Relaxed point defects in In4PSbAs2 (P-42m)

Each is one defect in a periodic cell, named by the atoms that it adds and removes. Nearby atoms may have rearranged, and its site needn't be the most stable one. Unless it was free, the lattice is the bulk crystal's, which may come from another functional.

In in place of one As atom (As11In25P6Sb6, charge +2), relaxed in r2SCAN:
48
Lattice="-6.1745 -6.1745 6.1671 -6.1745 6.1745 6.1671 -6.1745 0 -12.3341" pbc="T T T"
As -9.314 -0.005 -9.138
In -7.814 1.575 -7.588
P -12.337 0.013 -6.129
P -6.366 0.034 -6.088
Sb -9.34 -3.286 -5.982
Sb -9.304 3.305 -5.924
In -4.653 1.381 -4.686
In -11.374 -4.672 -4.61
In -13.863 -1.409 -4.597
In -7.739 -1.517 -4.546
In -10.926 1.504 -4.537
As -9.259 0.037 -3.085
As -3.049 -0.026 -3.143
As -12.542 3.03 -3.069
As -12.515 -3.012 -2.963
As -15.472 -0.024 -3.029
In -10.78 -1.514 -1.625
In -4.658 -1.411 -1.575
In -7.595 1.503 -1.628
In -11.3 4.741 -1.557
In -13.869 1.38 -1.482
Sb -9.18 -3.28 -0.185
Sb -9.216 3.306 -0.245
P -12.15 0.038 -0.083
P -0.18 -0.066 -0.043
P -6.18 0.012 -0.039
In -10.706 1.575 1.422
In -7.614 -1.542 1.47
In -7.59 4.706 1.531
In -1.618 -1.489 1.583
In -13.391 -1.429 1.558
In -4.726 1.434 1.593
As -9.203 -0.002 2.97
As -12.182 3.157 2.962
As -12.155 -3.147 3.069
As -6.172 -3.093 3.081
In -15.436 -0.009 3.074
As -6.171 3.079 3.084
In -7.691 -4.691 4.538
In -10.725 -1.491 4.58
In -7.614 1.434 4.575
In -13.329 1.502 4.612
In -4.752 4.708 4.635
In -4.728 -1.545 4.696
Sb -9.293 3.044 6.119
Sb -9.226 -3.132 6.211
P -12.166 -0.066 6.205
In -10.83 1.485 7.791

In in place of one As atom (As11In25P6Sb6, charge +4), relaxed in r2SCAN:
48
Lattice="-6.1745 -6.1745 6.1671 -6.1745 6.1745 6.1671 -6.1745 0 -12.3341" pbc="T T T"
In -7.659 1.4 -7.766
Sb -9.326 3.114 -6.174
Sb -9.218 -3.121 -6.144
P -12.368 -0.004 -6.143
P -6.294 0.05 -6.051
In -11.252 -4.376 -4.821
In -13.88 -1.44 -4.624
In -10.925 1.419 -4.573
In -4.623 1.408 -4.581
In -7.725 -1.473 -4.503
In -10.31 5.089 -4.073
As -3.051 -0.029 -3.083
As -9.257 0.061 -3.07
As -12.472 3.098 -3.122
As -12.45 -3.003 -2.991
In -10.778 -1.459 -1.611
In -7.588 1.457 -1.592
In -4.674 -1.424 -1.55
In -13.859 1.356 -1.539
In -11.3 4.434 -1.172
Sb -9.262 -3.155 -0.052
P -12.199 0.062 -0.055
Sb -9.16 3.152 -0.067
P -6.181 -0.002 -0.013
P -0.079 -0.027 0.004
In -13.316 -1.796 1.204
In -7.632 -1.494 1.531
In -1.654 -1.414 1.566
In -10.73 1.503 1.557
In -4.763 1.492 1.556
In -7.607 4.753 1.573
As -12.241 3.134 3.007
As -12.221 -3.114 3.122
As -6.171 -3.071 3.093
As -9.189 0.005 3.06
As -3.189 0.028 3.13
As -6.202 3.096 3.079
In -7.687 -4.658 4.546
In -10.765 -1.427 4.595
In -7.616 1.475 4.611
In -4.739 -1.489 4.655
In -13.361 1.744 4.877
Sb -9.277 3.068 6.139
Sb -9.269 -3.115 6.184
P -12.219 -0.032 6.223
In -10.842 1.525 7.792
As -9.278 -0.002 9.25
In -10.935 -1.425 10.697

In in place of one As atom (As11In25P6Sb6, charge -2), relaxed in r2SCAN:
48
Lattice="-6.1745 -6.1745 6.1671 -6.1745 6.1745 6.1671 -6.1745 0 -12.3341" pbc="T T T"
In -7.61 1.447 -7.775
Sb -9.284 -3.05 -6.193
P -6.202 -0.026 -6.153
Sb -9.221 3.036 -6.209
In -10.913 -4.699 -4.631
In -7.65 -1.466 -4.592
In -13.842 -1.427 -4.586
In -4.687 1.442 -4.644
In -10.872 1.489 -4.605
In -13.777 4.682 -4.625
As -12.368 -3.038 -3.118
As -9.257 0.005 -3.089
As -3.057 -0.001 -3.12
As -12.388 3.029 -3.064
As -6.133 3.03 -3.108
As -6.154 -3.041 -3.049
As -15.464 0.002 -3.049
In -10.863 -1.462 -1.583
In -4.681 -1.427 -1.582
In -7.647 1.486 -1.567
In -10.901 4.679 -1.557
In -13.83 1.441 -1.525
Sb -9.235 -3.048 0.02
P -12.312 -0.024 -0.02
P -6.175 0.008 0.002
Sb -9.295 3.032 0.042
In -4.694 1.472 1.547
In -7.634 4.67 1.546
In -13.785 -1.492 1.55
In -7.674 -1.422 1.589
In -10.912 1.45 1.607
As -3.058 -0.002 3.023
As -6.176 -3.041 3.085
In -15.432 -0.001 3.078
As -9.291 -0.002 3.141
As -6.174 3.055 3.085
In -7.648 -4.698 4.56
In -10.917 -1.494 4.623
In -4.673 -1.422 4.577
In -13.781 1.467 4.635
In -7.655 1.469 4.62
In -4.71 4.672 4.621
P -6.207 -6.165 6.104
Sb -9.246 -3.082 6.164
P -12.311 0.009 6.231
P -6.172 0.007 6.163
Sb -9.276 3.094 6.17
In -10.874 1.48 7.776

In in place of one As atom (As11In25P6Sb6, charge +3, atomic moments summing to 0.5 μB), relaxed in r2SCAN:
48
Lattice="-6.1745 -6.1745 6.1671 -6.1745 6.1745 6.1671 -6.1745 0 -12.3341" pbc="T T T"
As -9.323 -0.001 -9.143
In -7.806 1.559 -7.603
P -12.341 0.009 -6.134
P -6.354 0.038 -6.094
Sb -9.32 -3.264 -6.006
Sb -9.319 3.288 -5.95
In -11.376 -4.619 -4.676
In -4.654 1.378 -4.676
In -13.863 -1.406 -4.607
In -10.922 1.486 -4.552
In -7.739 -1.508 -4.542
As -9.259 0.042 -3.084
As -3.052 -0.027 -3.14
As -12.536 3.034 -3.1
As -12.508 -3.023 -2.97
As -15.468 -0.028 -3.031
In -10.782 -1.505 -1.627
In -4.657 -1.406 -1.565
In -7.594 1.483 -1.614
In -13.869 1.379 -1.495
In -11.315 4.651 -1.484
Sb -9.199 -3.262 -0.165
Sb -9.198 3.287 -0.22
P -0.176 -0.06 -0.054
P -12.164 0.045 -0.077
P -6.177 0.006 -0.033
In -10.714 1.561 1.435
In -13.377 -1.518 1.488
In -7.61 -1.537 1.477
In -7.585 4.706 1.547
In -1.621 -1.457 1.582
In -4.729 1.441 1.59
As -9.197 0.001 2.975
As -12.187 3.147 2.967
As -12.156 -3.145 3.097
As -6.173 -3.091 3.081
In -15.434 -0.001 3.077
As -6.171 3.077 3.085
In -7.701 -4.68 4.526
In -10.721 -1.463 4.582
In -7.614 1.442 4.578
In -4.757 4.708 4.621
In -4.737 -1.537 4.69
In -13.323 1.548 4.673
Sb -9.289 3.046 6.126
Sb -9.231 -3.13 6.207
P -12.168 -0.064 6.215
In -10.823 1.493 7.803

In in place of one As atom (As11In25P6Sb6, charge +1, atomic moments summing to 0.5 μB), relaxed in r2SCAN:
48
Lattice="-6.1745 -6.1745 6.1671 -6.1745 6.1745 6.1671 -6.1745 0 -12.3341" pbc="T T T"
In -7.748 -1.481 -10.758
As -9.301 0.001 -9.179
In -7.766 1.548 -7.642
Sb -9.329 -3.218 -6.054
P -12.338 0.017 -6.124
P -6.35 0.038 -6.068
Sb -9.284 3.239 -6.004
In -11.229 -4.758 -4.662
In -4.676 1.429 -4.658
In -13.836 -1.441 -4.589
In -7.724 -1.524 -4.542
In -10.913 1.513 -4.542
As -9.259 0.03 -3.086
As -3.083 -0.027 -3.139
As -12.468 3.086 -3.053
As -12.442 -3.073 -3.03
As -15.439 -0.027 -3.031
In -10.794 -1.524 -1.633
In -4.684 -1.445 -1.582
In -7.609 1.511 -1.626
In -13.843 1.424 -1.511
In -11.191 4.784 -1.498
Sb -9.234 3.234 -0.16
Sb -9.189 -3.216 -0.12
P -0.166 -0.063 -0.086
P -12.164 0.038 -0.104
P -6.18 0.015 -0.046
In -7.621 -1.506 1.491
In -13.499 -1.381 1.502
In -10.752 1.543 1.475
In -4.72 1.44 1.569
In -7.604 4.694 1.55
As -9.217 -0.002 3.012
As -12.254 3.096 3.023
As -12.228 -3.091 3.053
As -6.173 -3.076 3.083
In -15.438 0.013 3.079
As -6.172 3.062 3.084
In -7.699 -4.692 4.525
In -10.77 -1.486 4.591
In -7.625 1.44 4.599
In -4.74 4.694 4.618
In -4.721 -1.505 4.674
In -13.469 1.412 4.658
Sb -9.288 3.056 6.14
Sb -9.231 -3.12 6.194
P -12.18 -0.064 6.249
In -10.824 1.483 7.806

In in place of one As atom (As11In25P6Sb6, charge -1, atomic moments summing to 0.6 μB), relaxed in r2SCAN:
48
Lattice="-6.1745 -6.1745 6.1671 -6.1745 6.1745 6.1671 -6.1745 0 -12.3341" pbc="T T T"
In -7.644 -1.487 -10.786
In -7.658 1.484 -7.743
Sb -9.294 -3.108 -6.163
Sb -9.236 3.107 -6.157
P -12.331 0.017 -6.15
P -6.28 0.009 -6.094
In -11.002 -4.781 -4.704
In -7.686 -1.505 -4.556
In -13.815 -1.447 -4.591
In -10.875 1.51 -4.582
In -4.71 1.46 -4.624
As -12.358 -3.088 -3.119
As -9.26 0.014 -3.085
As -3.095 -0.013 -3.122
As -12.376 3.091 -3.056
As -15.424 -0.012 -3.047
In -10.83 -1.507 -1.613
In -4.704 -1.451 -1.58
In -7.645 1.507 -1.586
In -13.809 1.459 -1.543
In -10.993 4.776 -1.486
P -12.239 0.007 -0.078
Sb -9.221 -3.108 -0.005
P -6.186 0.015 -0.022
Sb -9.285 3.103 -0.013
In -13.7 -1.395 1.487
In -4.701 1.456 1.543
In -7.656 -1.444 1.56
In -10.863 1.48 1.573
In -7.633 4.672 1.569
As -12.32 -3.085 3.055
As -6.173 -3.051 3.084
In -15.436 0.014 3.081
As -9.267 -0.001 3.104
As -3.078 -0.001 3.062
As -6.172 3.045 3.082
As -12.336 3.081 3.113
In -7.678 -4.696 4.534
In -10.875 -1.488 4.618
In -4.684 -1.445 4.608
In -7.644 1.457 4.622
In -4.712 4.673 4.595
In -13.694 1.392 4.702
P -6.264 6.143 6.057
Sb -9.24 -3.092 6.169
Sb -9.281 3.082 6.163
P -12.256 -0.031 6.275
In -10.842 1.481 7.8

In in place of one P atom (As12In25P5Sb6, charge +2), relaxed in r2SCAN:
48
Lattice="-6.1745 -6.1745 6.1671 -6.1745 6.1745 6.1671 -6.1745 0 -12.3341" pbc="T T T"
In -7.707 -1.456 -10.324
As -9.407 0.045 -9.088
In -7.817 1.561 -7.607
In -12.344 -6.168 -6.161
P -6.341 -0.023 -6.175
Sb -9.431 -3.28 -6.123
Sb -9.468 3.309 -6.132
In -13.737 -1.524 -4.688
In -4.827 1.47 -4.706
In -7.745 -1.558 -4.595
In -10.938 1.511 -4.595
In -10.778 -4.593 -4.047
As -3.165 -0.068 -3.314
As -6.174 -3.09 -3.073
As -9.306 0.009 -3.136
As -6.176 3.082 -3.098
As -12.454 -2.998 -2.893
As -12.353 3.022 -2.916
In -4.692 -1.445 -1.62
In -7.663 1.46 -1.636
In -10.849 -1.392 -1.497
In -13.828 1.376 -1.47
In -10.921 4.689 -1.439
P -6.187 -0.005 -0.1
Sb -9.261 -3.102 0
Sb -9.263 3.022 -0.002
P -12.337 -0.004 0.095
In -7.599 4.682 1.434
In -7.668 -1.395 1.497
In -4.697 1.376 1.465
In -13.83 -1.446 1.617
In -10.865 1.462 1.633
As -6.06 -3.003 2.888
As -6.167 3.02 2.913
As -9.216 0.009 3.128
As -15.353 -0.064 3.307
In -7.745 -4.593 4.038
In -10.777 -1.56 4.585
In -7.586 1.512 4.59
In -4.783 -1.521 4.685
In -13.696 1.473 4.705
Sb -9.089 -3.281 6.113
Sb -9.057 3.308 6.128
P -12.182 -0.027 6.167
P -6.175 0.025 6.164
In -10.706 1.551 7.601
As -9.114 0.042 9.081
In -10.831 -1.44 10.326

In in place of one P atom (As12In25P5Sb6, charge +4), relaxed in r2SCAN:
48
Lattice="-6.1745 -6.1745 6.1671 -6.1745 6.1745 6.1671 -6.1745 0 -12.3341" pbc="T T T"
In -8.072 -1.894 -10.22
As -9.336 0.066 -9.14
In -7.643 1.477 -7.629
Sb -9.297 -3.144 -6.203
P -12.332 0.041 -6.155
P -6.224 -0.031 -6.148
Sb -9.269 3.126 -6.077
In -4.811 1.509 -4.663
In -13.72 -1.457 -4.649
In -7.699 -1.492 -4.608
In -10.884 1.449 -4.58
In -10.524 -4.347 -4.085
As -3.105 -0.038 -3.184
As -15.296 0.09 -3.172
As -6.197 -3.076 -3.097
As -9.278 -0.01 -3.089
As -12.284 3.029 -2.97
As -12.408 -3.009 -2.947
In -4.815 -1.414 -1.609
In -7.685 1.51 -1.631
In -10.844 -1.415 -1.484
In -10.888 4.739 -1.483
In -13.73 1.406 -1.443
P -6.241 0.034 -0.074
Sb -9.254 -3.116 0.014
Sb -9.285 3.054 -0.007
P -12.284 0.007 0.095
In -7.633 4.722 1.399
In -7.676 -1.405 1.487
In -4.724 1.347 1.475
In -13.763 -1.427 1.592
In -10.85 1.499 1.64
As -6.073 -2.964 2.95
As -6.214 3.057 2.971
As -12.345 -3.071 3.099
As -9.238 -0.007 3.095
As -15.359 -0.053 3.21
In -7.967 -4.256 4.113
In -10.828 -1.497 4.594
In -7.614 1.412 4.591
In -4.748 -1.445 4.686
In -13.751 1.5 4.651
In -7.221 5.137 5.08
P -12.282 -0.005 6.125
Sb -9.3 3.1 6.091
Sb -9.238 -3.105 6.235
In -10.907 1.403 7.731
In -10.427 -1.811 10.296

In in place of one P atom (As12In25P5Sb6, charge -2), relaxed in r2SCAN:
48
Lattice="-6.1745 -6.1745 6.1671 -6.1745 6.1745 6.1671 -6.1745 0 -12.3341" pbc="T T T"
In -7.623 1.443 -7.785
P -6.138 0 -6.225
Sb -9.217 3.035 -6.204
Sb -9.244 -3.039 -6.143
In -4.722 1.476 -4.651
In -13.798 -1.448 -4.617
In -7.604 -1.434 -4.635
In -10.88 1.491 -4.607
In -10.846 -4.629 -4.512
In -13.847 4.621 -4.528
As -6.181 -3.076 -3.076
As -15.401 -0.03 -3.094
As -9.252 0.005 -3.096
As -3.135 0.025 -3.134
As -12.33 -2.999 -3.027
As -12.376 2.997 -3.011
In -4.669 -1.485 -1.581
In -7.637 1.482 -1.598
In -10.861 4.677 -1.603
In -10.891 -1.4 -1.523
In -13.85 1.423 -1.499
P -6.162 0.005 -0.08
Sb -9.26 -3.047 -0.002
Sb -9.262 3.064 -0.003
P -12.359 0.005 0.073
In -7.628 -1.4 1.518
In -4.671 1.426 1.493
In -13.851 -1.485 1.576
In -10.885 1.483 1.593
In -7.662 4.674 1.599
As -6.191 -2.999 3.021
As -6.145 2.999 3.007
As -12.341 -3.076 3.072
As -15.387 0.025 3.128
As -9.269 0.005 3.089
As -3.125 -0.03 3.092
In -7.673 -4.632 4.508
In -4.686 4.627 4.53
In -10.919 -1.43 4.63
In -4.727 -1.449 4.615
In -13.799 1.474 4.647
In -7.641 1.49 4.6
Sb -9.277 -3.038 6.134
In -6.178 -6.169 6.171
P -12.386 0.001 6.222
P -6.175 0.019 6.165
Sb -9.308 3.032 6.196
In -10.898 1.444 7.781

In in place of one P atom (As12In25P5Sb6, charge +3, atomic moments summing to 0.5 μB), relaxed in r2SCAN:
48
Lattice="-6.1745 -6.1745 6.1671 -6.1745 6.1745 6.1671 -6.1745 0 -12.3341" pbc="T T T"
In -7.83 -1.614 -10.298
As -9.388 0.059 -9.108
In -7.777 1.542 -7.616
P -6.32 -0.014 -6.156
In -12.343 6.17 -6.165
Sb -9.387 -3.234 -6.149
Sb -9.423 3.262 -6.103
In -13.742 -1.502 -4.685
In -4.824 1.485 -4.685
In -7.733 -1.536 -4.58
In -10.928 1.483 -4.589
In -10.69 -4.501 -4.05
As -3.158 -0.063 -3.287
As -9.301 0.006 -3.116
As -6.177 3.084 -3.084
As -12.453 -2.999 -2.913
As -12.317 3.023 -2.916
In -4.718 -1.442 -1.621
In -7.668 1.471 -1.621
In -10.844 -1.4 -1.492
In -13.81 1.375 -1.465
In -10.919 4.723 -1.431
P -6.198 -0.006 -0.096
Sb -9.261 -3.115 0
Sb -9.265 3.041 -0.001
P -12.328 -0.007 0.092
In -7.604 4.717 1.427
In -7.674 -1.404 1.491
In -4.712 1.372 1.462
In -13.805 -1.445 1.618
In -10.859 1.469 1.62
As -6.059 -3.004 2.907
As -6.205 3.021 2.909
As -9.223 0.002 3.11
As -12.347 3.087 3.082
As -15.36 -0.062 3.281
In -7.83 -4.5 4.04
In -10.79 -1.541 4.576
In -7.598 1.481 4.58
In -4.778 -1.5 4.682
In -13.7 1.487 4.684
Sb -9.131 -3.237 6.141
P -12.203 -0.017 6.149
Sb -9.101 3.261 6.095
P -6.176 0.03 6.163
In -10.744 1.533 7.609
As -9.13 0.061 9.102
In -10.705 -1.6 10.297

In in place of one P atom (As12In25P5Sb6, charge +1, atomic moments summing to 0.5 μB), relaxed in r2SCAN:
48
Lattice="-6.1745 -6.1745 6.1671 -6.1745 6.1745 6.1671 -6.1745 0 -12.3341" pbc="T T T"
In -7.756 -1.422 -10.418
In -7.759 1.538 -7.649
In -12.349 -6.139 -6.165
P -6.302 -0.022 -6.182
Sb -9.396 3.243 -6.155
Sb -9.38 -3.214 -6.124
In -13.728 -1.531 -4.673
In -4.806 1.478 -4.7
In -7.723 -1.526 -4.6
In -10.931 1.519 -4.603
In -10.771 -4.699 -4.187
As -3.188 -0.066 -3.297
As -15.275 0.045 -3.241
As -6.183 -3.089 -3.076
As -9.304 0.017 -3.128
As -12.386 -3.044 -2.955
As -12.37 3.065 -2.974
In -4.696 -1.457 -1.611
In -7.656 1.462 -1.626
In -10.863 -1.403 -1.513
In -13.818 1.419 -1.487
In -10.91 4.684 -1.47
P -6.18 0.001 -0.081
Sb -9.261 -3.084 -0.003
Sb -9.262 3.026 -0.002
P -12.343 0.001 0.076
In -7.652 -1.411 1.511
In -4.707 1.424 1.482
In -7.611 4.682 1.465
In -13.826 -1.46 1.605
In -10.867 1.462 1.623
As -6.129 -3.052 2.952
As -6.154 3.065 2.971
As -12.341 -3.091 3.072
As -9.217 0.014 3.118
As -3.244 0.052 3.235
As -15.332 -0.067 3.289
In -7.753 -4.702 4.187
In -10.801 -1.525 4.591
In -7.594 1.516 4.597
In -4.791 -1.527 4.666
In -13.718 1.479 4.696
Sb -9.145 -3.212 6.114
Sb -9.13 3.24 6.15
P -12.221 -0.021 6.175
P -6.175 0.022 6.164
In -10.761 1.529 7.648
In -10.779 -1.411 10.421

In in place of one P atom (As12In25P5Sb6, charge -1, atomic moments summing to 0.5 μB), relaxed in r2SCAN:
48
Lattice="-6.1745 -6.1745 6.1671 -6.1745 6.1745 6.1671 -6.1745 0 -12.3341" pbc="T T T"
In -7.747 -1.451 -10.599
In -7.657 1.475 -7.743
P -6.197 -0.016 -6.214
Sb -9.258 3.106 -6.193
Sb -9.283 -3.105 -6.141
In -4.759 1.479 -4.678
In -13.757 -1.498 -4.649
In -7.652 -1.467 -4.626
In -10.898 1.512 -4.617
In -10.775 -4.72 -4.411
As -15.321 0.01 -3.173
As -3.182 -0.02 -3.207
As -6.188 -3.084 -3.08
As -9.275 0.017 -3.116
As -12.321 -3.049 -3.033
As -12.377 3.058 -3.031
In -4.695 -1.476 -1.59
In -7.644 1.468 -1.606
In -10.872 4.674 -1.557
In -10.882 -1.41 -1.54
In -13.817 1.442 -1.514
P -6.174 0.003 -0.063
Sb -9.264 -3.053 -0.001
Sb -9.258 3.046 0
P -12.349 0.005 0.057
In -7.638 -1.412 1.535
In -4.708 1.447 1.506
In -13.825 -1.479 1.583
In -10.878 1.471 1.601
In -7.644 4.679 1.557
As -6.203 -3.053 3.029
As -6.142 3.06 3.03
As -12.336 -3.085 3.076
As -9.248 0.017 3.108
As -15.337 -0.024 3.203
As -3.199 0.014 3.166
In -7.752 -4.717 4.42
In -10.879 -1.457 4.619
In -4.766 -1.497 4.638
In -7.625 1.512 4.608
In -13.767 1.484 4.675
Sb -9.25 -3.095 6.128
In -6.174 -6.162 6.162
P -12.327 -0.005 6.209
P -6.174 0.021 6.163
Sb -9.26 3.112 6.186
In -10.86 1.478 7.743
In -10.773 -1.448 10.606

Sb in place of one In atom (As12In23P6Sb7, charge -2), relaxed in r2SCAN:
48
Lattice="-6.1745 -6.1745 6.1671 -6.1745 6.1745 6.1671 -6.1745 0 -12.3341" pbc="T T T"
In -7.531 -1.365 -10.671
In -7.626 1.518 -7.785
In -10.775 -1.527 -7.638
P -6.173 0.047 -6.195
Sb -9.288 3.086 -6.153
Sb -9.469 -3.243 -5.877
In -7.659 -1.491 -4.731
In -13.786 -1.38 -4.598
In -10.895 1.442 -4.565
In -4.705 1.476 -4.64
Sb -11.412 -5.259 -4.291
As -3.1 0.005 -3.153
As -6.15 -3.031 -3.104
As -9.19 0.002 -3.109
As -15.403 0.061 -3.077
As -12.345 -2.918 -3.017
As -12.377 3.019 -3.031
In -4.646 -1.478 -1.57
In -7.626 1.502 -1.589
In -10.92 4.758 -1.628
In -10.843 -1.353 -1.533
In -13.909 1.562 -1.416
P -6.158 0.007 -0.062
Sb -9.243 -3.053 -0.005
P -12.342 0.054 0.039
Sb -9.291 3.097 -0.043
In -13.78 -1.474 1.545
In -4.709 1.433 1.524
In -7.647 4.7 1.515
In -7.6 -1.439 1.556
In -10.856 1.492 1.598
As -6.173 3.06 2.992
As -12.304 -3.079 3.074
As -6.127 -3.043 3.067
As -9.226 0.016 3.099
As -3.133 0.005 3.107
As -15.297 -0.044 3.158
In -7.651 -4.676 4.48
In -10.83 -1.483 4.618
In -13.747 1.523 4.606
In -7.622 1.521 4.61
P -6.355 5.953 5.804
P -6.148 0.018 6.132
Sb -9.197 -3.096 6.185
P -12.312 0.004 6.163
Sb -9.205 3.136 6.231
In -10.858 1.483 7.72
In -10.826 -1.522 10.636

Sb in place of one In atom (As12In23P6Sb7, charge -4), relaxed in r2SCAN:
48
Lattice="-6.1745 -6.1745 6.1671 -6.1745 6.1745 6.1671 -6.1745 0 -12.3341" pbc="T T T"
In -7.533 -1.422 -10.363
As -9.356 -0.001 -9.04
In -7.67 1.664 -7.764
In -10.781 -1.533 -7.451
P -6.264 0.058 -6.238
P -12.33 0.034 -6.067
Sb -9.317 3.214 -6.1
Sb -9.562 -3.351 -5.698
Sb -12.031 -5.577 -5.095
In -4.807 1.567 -4.769
In -7.692 -1.52 -4.696
In -13.689 -1.479 -4.455
In -10.882 1.525 -4.498
As -3.204 0.072 -3.328
As -12.146 -3.101 -3.094
As -9.219 0.013 -3.054
As -6.172 -3.053 -3.034
As -15.27 0.102 -3.047
As -12.342 2.97 -2.789
In -4.592 -1.454 -1.637
In -7.611 1.527 -1.593
In -10.806 4.82 -1.587
In -10.956 -1.38 -1.504
In -13.893 1.543 -1.216
P -6.118 -0.006 -0.113
Sb -9.191 -3.011 -0.037
Sb -9.235 3.124 0.024
P -12.329 0.025 0.2
In -7.578 -1.385 1.541
In -4.585 1.319 1.463
In -7.554 4.714 1.593
In -10.838 1.521 1.669
In -13.909 -1.345 1.756
As -6.042 2.944 2.916
As -6.001 -2.917 3.01
As -15.594 0.256 2.999
As -12.307 -3.018 3.097
As -9.178 0.031 3.163
In -7.623 -4.604 4.166
In -13.795 1.342 4.61
In -7.52 1.535 4.635
In -10.747 -1.526 4.723
P -6.764 5.632 5.131
Sb -9.019 -3.193 6.184
P -12.213 0.012 6.249
Sb -9.059 3.259 6.224
In -10.705 1.544 7.708
In -10.787 -1.468 10.519

Sb in place of one In atom (As12In23P6Sb7, charge -1, atomic moments summing to 0.5 μB), relaxed in r2SCAN:
48
Lattice="-6.1745 -6.1745 6.1671 -6.1745 6.1745 6.1671 -6.1745 0 -12.3341" pbc="T T T"
In -7.597 -1.419 -10.778
As -9.265 -0.02 -9.233
In -10.809 -1.53 -7.659
In -7.66 1.512 -7.74
P -6.213 -0.003 -6.191
Sb -9.29 3.118 -6.145
Sb -9.472 -3.26 -5.924
In -7.697 -1.514 -4.668
In -4.719 1.449 -4.66
In -13.8 -1.386 -4.615
In -10.908 1.484 -4.572
Sb -11.316 -5.14 -4.238
As -3.094 -0.002 -3.167
As -6.152 -3.041 -3.099
As -9.218 0.032 -3.11
As -15.41 0.054 -3.085
As -12.389 -2.901 -2.976
As -12.392 3.083 -3.047
In -4.663 -1.458 -1.59
In -7.611 1.494 -1.591
In -10.89 4.733 -1.589
In -10.837 -1.342 -1.53
In -13.897 1.545 -1.453
Sb -9.256 -3.074 -0.023
P -6.158 -0.003 -0.047
P -12.333 0.067 0.03
Sb -9.264 3.084 -0.031
In -13.756 -1.471 1.549
In -7.624 -1.455 1.541
In -4.688 1.423 1.534
In -7.624 4.696 1.518
In -10.851 1.497 1.597
As -6.158 3.053 3.006
As -12.294 -3.091 3.065
As -6.144 -3.047 3.058
As -9.231 0.005 3.087
As -15.269 -0.052 3.181
In -7.665 -4.682 4.481
In -10.831 -1.485 4.609
In -13.722 1.512 4.629
In -7.614 1.491 4.589
P -6.273 6.062 5.901
P -6.144 0.022 6.138
Sb -9.207 -3.102 6.178
P -12.292 -0.001 6.174
Sb -9.237 3.101 6.164
In -10.856 1.488 7.728
In -10.848 -1.503 10.652

Sb in place of one In atom (As12In23P6Sb7, charge -3, atomic moments summing to 0.5 μB), loosely relaxed in r2SCAN:
48
Lattice="-6.1745 -6.1745 6.1671 -6.1745 6.1745 6.1671 -6.1745 0 -12.3341" pbc="T T T"
In -7.547 -1.43 -10.359
As -9.342 0.046 -9.075
In -7.652 1.67 -7.752
In -10.753 -1.522 -7.486
P -6.249 0.056 -6.232
P -12.327 0.026 -6.098
Sb -9.319 3.214 -6.11
Sb -9.534 -3.327 -5.712
Sb -11.812 -5.681 -4.988
In -7.672 -1.505 -4.694
In -4.799 1.546 -4.736
In -13.712 -1.475 -4.491
In -10.888 1.515 -4.524
As -3.179 0.085 -3.275
As -12.156 -3.139 -3.161
As -6.134 -3.048 -3.062
As -9.217 0.017 -3.079
As -15.308 0.092 -3.063
As -12.322 2.977 -2.804
In -10.923 -1.414 -1.557
In -4.588 -1.45 -1.614
In -7.627 1.506 -1.577
In -10.79 4.824 -1.576
In -13.899 1.537 -1.25
P -6.14 -0.015 -0.093
Sb -9.211 -3.016 -0.003
Sb -9.236 3.118 0.015
P -12.333 -0.006 0.136
In -4.626 1.353 1.457
In -7.59 -1.396 1.569
In -10.847 1.495 1.615
In -7.596 4.714 1.594
In -13.883 -1.371 1.726
As -6.083 2.966 2.93
As -6.008 -2.938 3.025
As -12.326 -3.041 3.109
As -9.197 0.046 3.149
As -15.485 0.237 3.057
In -7.629 -4.576 4.245
In -13.752 1.45 4.644
In -7.546 1.534 4.643
In -10.794 -1.489 4.667
P -6.787 5.646 5.262
Sb -9.109 -3.129 6.166
P -12.255 0.006 6.229
Sb -9.077 3.249 6.235
In -10.738 1.535 7.683
In -10.817 -1.473 10.525

Sb in place of one As atom (As11In24P6Sb7, charge -2), relaxed in r2SCAN:
48
Lattice="-6.1745 -6.1745 6.1671 -6.1745 6.1745 6.1671 -6.1745 0 -12.3341" pbc="T T T"
In -7.681 1.448 -7.828
Sb -9.255 -3.042 -6.155
P -6.229 0.041 -6.222
Sb -9.296 3.017 -6.207
P -12.37 -0.035 -6.122
In -11.045 -4.624 -4.715
In -7.678 -1.321 -4.587
In -10.932 1.474 -4.58
As -6.16 -2.927 -3.172
As -6.128 3.014 -3.169
As -12.407 -3.033 -3.094
As -3.144 0.052 -3.09
As -12.458 3.031 -3.075
As -15.437 -0.017 -2.993
As -9.336 0.036 -3.044
In -4.739 -1.395 -1.583
In -7.628 1.486 -1.603
In -10.798 -1.563 -1.493
In -13.815 1.401 -1.473
In -11.014 4.598 -1.501
Sb -8.989 -3.322 -0.296
P -0.109 -0.005 -0.054
P -12.285 -0.058 0.018
P -6.206 0.016 -0.003
Sb -9.25 3.074 0.023
In -10.785 -4.647 1.387
In -7.715 -1.553 1.448
In -13.799 -1.555 1.506
In -1.544 -1.517 1.524
In -4.74 1.507 1.518
In -10.873 1.454 1.626
In -7.695 4.674 1.714
As -9.199 -0.052 3.046
Sb -15.558 -0.009 3.049
As -3.143 -0.008 3.016
As -6.222 -3.046 3.114
As -6.204 3.021 3.148
In -13.124 0.956 4.178
In -11.079 -1.284 4.489
In -7.732 -4.663 4.598
In -4.724 -1.458 4.597
In -7.648 1.391 4.629
In -4.754 4.682 4.624
Sb -9.387 -2.993 6.08
Sb -9.345 3.028 6.133
P -12.328 -0.07 6.488
In -7.736 -1.483 7.728
In -10.887 1.476 7.889
